Relaxed surfaces of Er2HfS5 (Pbam)

Miller indices refer to the conventional cell with roughly a = 11.2 Å, b = 7.8 Å, c = 3.7 Å. A slab's termination, or an adsorbate's site, needn't be the most stable one. Unless it was free, the lattice is the bulk crystal's, which may come from another functional.

A (010) slab (8 Er, 4 Hf and 20 S atoms), relaxed in r2SCAN+rVV10 with the first 12 atoms held:
32
Lattice="3.7266 0 0 0 11.1808 0 0 0 29.6413" pbc="T T F"
Er 1.863 3.613 12.718
Hf 0 0 12.885
S 0 5.59 12.885
Er 1.863 7.568 13.051
S 1.863 10.116 14.194
S 0 2.16 14.257
S 1.863 4.526 15.447
S 0 7.751 15.384
Er 1.863 1.977 16.59
S 0 0 16.757
Hf 0 5.59 16.757
Er 1.863 9.203 16.923
S 1.863 4.379 7.628
S 0 7.91 7.746
S 0 0.154 8.593
Hf 0 5.672 8.817
Er 1.863 2.044 9.07
Er 1.863 9.134 9.215
S 1.863 6.578 10.299
S 0 3.506 10.455
S 0 9.055 11.476
S 1.863 1.008 11.554
S 1.863 6.598 18.087
S 0 3.464 18.165
S 0 9.096 19.186
S 1.863 0.987 19.342
Er 1.863 3.544 20.426
Er 1.863 7.634 20.571
Hf 0 0.081 20.825
S 0 5.744 21.048
S 0 2.32 21.895
S 1.863 9.97 22.013
